Relaxed structures: Hf2ZrGa3Al6

Biaxial strain was applied to Hf2ZrGa3Al6 in the (001) plane. Positive strain is tensile. Indices refer to the conventional cell of the ordered crystal (Fmmm). On the tetragonal axes of the simpler crystal in which Zr and Hf aren't told apart, (001) is of the type {110}. The atoms and the rest of the lattice relaxed, so that the only stress is the imposed one.

Hf2ZrGa3Al6 (Fmmm), relaxed in r2SCAN+SOC (our DFT code):
{"group": "Fmmm", "cell": {"a": 5.502, "b": 9.049, "c": 16.521}, "sites": [["Al", "8f", 0.25, 0.25, 0.25], ["Al", "16j", 0.25, 0.25, 0.0837], ["Ga", "4b", 0, 0, 0.5], ["Ga", "8i", 0, 0, 0.1671], ["Hf", "8i", 0, 0, 0.3333], ["Zr", "4a", 0, 0, 0]]}

Hf2ZrGa3Al6 (Fmmm), relaxed in MS-B86bl (VASP):
{"group": "Fmmm", "cell": {"a": 5.517, "b": 9.087, "c": 16.573}, "sites": [["Al", "8f", 0.25, 0.25, 0.25], ["Al", "16j", 0.25, 0.25, 0.0837], ["Ga", "4b", 0, 0, 0.5], ["Ga", "8i", 0, 0, 0.1684], ["Hf", "8i", 0, 0, 0.3338], ["Zr", "4a", 0, 0, 0]]}

Hf2ZrGa3Al6 (Fmmm), relaxed in vdW-DF (SIESTA):
{"group": "Fmmm", "cell": {"a": 5.615, "b": 9.256, "c": 16.857}, "sites": [["Al", "8f", 0.25, 0.25, 0.25], ["Al", "16j", 0.25, 0.25, 0.0837], ["Ga", "4b", 0, 0, 0.5], ["Ga", "8i", 0, 0, 0.167], ["Hf", "8i", 0, 0, 0.3334], ["Zr", "4a", 0, 0, 0]]}

Hf2ZrGa3Al6 (Fmmm), -0.8% biaxial strain in the (001) plane, relaxed in r2SCAN (our DFT code):
{"group": "Fmmm", "cell": {"a": 5.46, "b": 8.979, "c": 16.554}, "sites": [["Al", "8f", 0.25, 0.25, 0.25], ["Al", "16j", 0.25, 0.25, 0.0837], ["Ga", "4b", 0, 0, 0.5], ["Ga", "8i", 0, 0, 0.167], ["Hf", "8i", 0, 0, 0.3333], ["Zr", "4a", 0, 0, 0]]}

Hf2ZrGa3Al6 (Fmmm), -0.8% biaxial strain in the (001) plane, relaxed in PBEsol (our DFT code):
{"group": "Fmmm", "cell": {"a": 5.44, "b": 8.944, "c": 16.496}, "sites": [["Al", "8f", 0.25, 0.25, 0.25], ["Al", "16j", 0.25, 0.25, 0.0836], ["Ga", "4b", 0, 0, 0.5], ["Ga", "8i", 0, 0, 0.1669], ["Hf", "8i", 0, 0, 0.3333], ["Zr", "4a", 0, 0, 0]]}

Hf2ZrGa3Al6 (Fmmm), -0.8% biaxial strain in the (001) plane, relaxed in r2SCAN+SOC (our DFT code):
{"group": "Fmmm", "cell": {"a": 5.458, "b": 8.977, "c": 16.549}, "sites": [["Al", "8f", 0.25, 0.25, 0.25], ["Al", "16j", 0.25, 0.25, 0.0837], ["Ga", "4b", 0, 0, 0.5], ["Ga", "8i", 0, 0, 0.167], ["Hf", "8i", 0, 0, 0.3333], ["Zr", "4a", 0, 0, 0]]}

Hf2ZrGa3Al6 (Fmmm), +0.8% biaxial strain in the (001) plane, relaxed in r2SCAN (our DFT code):
{"group": "Fmmm", "cell": {"a": 5.548, "b": 9.124, "c": 16.501}, "sites": [["Al", "8f", 0.25, 0.25, 0.25], ["Al", "16j", 0.25, 0.25, 0.0837], ["Ga", "4b", 0, 0, 0.5], ["Ga", "8i", 0, 0, 0.1671], ["Hf", "8i", 0, 0, 0.3333], ["Zr", "4a", 0, 0, 0]]}

Hf2ZrGa3Al6 (Fmmm), +0.8% biaxial strain in the (001) plane, relaxed in PBEsol (our DFT code):
{"group": "Fmmm", "cell": {"a": 5.528, "b": 9.088, "c": 16.443}, "sites": [["Al", "8f", 0.25, 0.25, 0.25], ["Al", "16j", 0.25, 0.25, 0.0836], ["Ga", "4b", 0, 0, 0.5], ["Ga", "8i", 0, 0, 0.167], ["Hf", "8i", 0, 0, 0.3333], ["Zr", "4a", 0, 0, 0]]}

Hf2ZrGa3Al6 (Fmmm), +0.8% biaxial strain in the (001) plane, relaxed in r2SCAN+SOC (our DFT code):
{"group": "Fmmm", "cell": {"a": 5.546, "b": 9.122, "c": 16.495}, "sites": [["Al", "8f", 0.25, 0.25, 0.25], ["Al", "16j", 0.25, 0.25, 0.0837], ["Ga", "4b", 0, 0, 0.5], ["Ga", "8i", 0, 0, 0.1671], ["Hf", "8i", 0, 0, 0.3333], ["Zr", "4a", 0, 0, 0]]}

Hf2ZrGa3Al6 (Fmmm), +1.6% biaxial strain in the (001) plane, relaxed in r2SCAN (our DFT code):
{"group": "Fmmm", "cell": {"a": 5.592, "b": 9.196, "c": 16.476}, "sites": [["Al", "8f", 0.25, 0.25, 0.25], ["Al", "16j", 0.25, 0.25, 0.0836], ["Ga", "4b", 0, 0, 0.5], ["Ga", "8i", 0, 0, 0.1671], ["Hf", "8i", 0, 0, 0.3333], ["Zr", "4a", 0, 0, 0]]}

Hf2ZrGa3Al6 (Fmmm), +1.6% biaxial strain in the (001) plane, relaxed in PBEsol (our DFT code):
{"group": "Fmmm", "cell": {"a": 5.572, "b": 9.16, "c": 16.418}, "sites": [["Al", "8f", 0.25, 0.25, 0.25], ["Al", "16j", 0.25, 0.25, 0.0836], ["Ga", "4b", 0, 0, 0.5], ["Ga", "8i", 0, 0, 0.167], ["Hf", "8i", 0, 0, 0.3333], ["Zr", "4a", 0, 0, 0]]}

Hf2ZrGa3Al6 (Fmmm), +1.6% biaxial strain in the (001) plane, relaxed in r2SCAN+SOC (our DFT code):
{"group": "Fmmm", "cell": {"a": 5.59, "b": 9.194, "c": 16.47}, "sites": [["Al", "8f", 0.25, 0.25, 0.25], ["Al", "16j", 0.25, 0.25, 0.0836], ["Ga", "4b", 0, 0, 0.5], ["Ga", "8i", 0, 0, 0.1671], ["Hf", "8i", 0, 0, 0.3333], ["Zr", "4a", 0, 0, 0]]}

Hf2ZrGa3Al6 (Fmmm), +1.6% biaxial strain in the (001) plane, relaxed in MS-B86bl (VASP):
{"group": "Fmmm", "cell": {"a": 5.605, "b": 9.233, "c": 16.515}, "sites": [["Al", "8f", 0.25, 0.25, 0.25], ["Al", "16j", 0.25, 0.25, 0.0836], ["Ga", "4b", 0, 0, 0.5], ["Ga", "8i", 0, 0, 0.1683], ["Hf", "8i", 0, 0, 0.3338], ["Zr", "4a", 0, 0, 0]]}

Hf2ZrGa3Al6 (Fmmm), +1.6% biaxial strain in the (001) plane, relaxed in HSE06 (our DFT code):
{"group": "Fmmm", "cell": {"a": 5.604, "b": 9.225, "c": 16.516}, "sites": [["Al", "8f", 0.25, 0.25, 0.25], ["Al", "16j", 0.25, 0.25, 0.0835], ["Ga", "4b", 0, 0, 0.5], ["Ga", "8i", 0, 0, 0.1668], ["Hf", "8i", 0, 0, 0.3332], ["Zr", "4a", 0, 0, 0]]}

Hf2ZrGa3Al6 (Fmmm), +1.6% biaxial strain in the (001) plane, relaxed in vdW-DF (SIESTA):
{"group": "Fmmm", "cell": {"a": 5.705, "b": 9.404, "c": 16.798}, "sites": [["Al", "8f", 0.25, 0.25, 0.25], ["Al", "16j", 0.25, 0.25, 0.0836], ["Ga", "4b", 0, 0, 0.5], ["Ga", "8i", 0, 0, 0.1671], ["Hf", "8i", 0, 0, 0.3334], ["Zr", "4a", 0, 0, 0]]}

Hf2ZrGa3Al6 (Fmmm), +1.6% biaxial strain in the (001) plane, other dimensions held, relaxed in r2SCAN (our DFT code):
{"group": "Fmmm", "cell": {"a": 5.592, "b": 9.196, "c": 16.528}, "sites": [["Al", "8f", 0.25, 0.25, 0.25], ["Al", "16j", 0.25, 0.25, 0.0836], ["Ga", "4b", 0, 0, 0.5], ["Ga", "8i", 0, 0, 0.1671], ["Hf", "8i", 0, 0, 0.3333], ["Zr", "4a", 0, 0, 0]]}

Hf2ZrGa3Al6 (Fmmm), +1.6% biaxial strain in the (001) plane, other dimensions held, relaxed in PBEsol (our DFT code):
{"group": "Fmmm", "cell": {"a": 5.572, "b": 9.16, "c": 16.468}, "sites": [["Al", "8f", 0.25, 0.25, 0.25], ["Al", "16j", 0.25, 0.25, 0.0836], ["Ga", "4b", 0, 0, 0.5], ["Ga", "8i", 0, 0, 0.167], ["Hf", "8i", 0, 0, 0.3333], ["Zr", "4a", 0, 0, 0]]}

Hf2ZrGa3Al6 (Fmmm), +1.6% biaxial strain in the (001) plane, other dimensions held, relaxed in r2SCAN+SOC (our DFT code):
{"group": "Fmmm", "cell": {"a": 5.59, "b": 9.194, "c": 16.52}, "sites": [["Al", "8f", 0.25, 0.25, 0.25], ["Al", "16j", 0.25, 0.25, 0.0837], ["Ga", "4b", 0, 0, 0.5], ["Ga", "8i", 0, 0, 0.1671], ["Hf", "8i", 0, 0, 0.3333], ["Zr", "4a", 0, 0, 0]]}
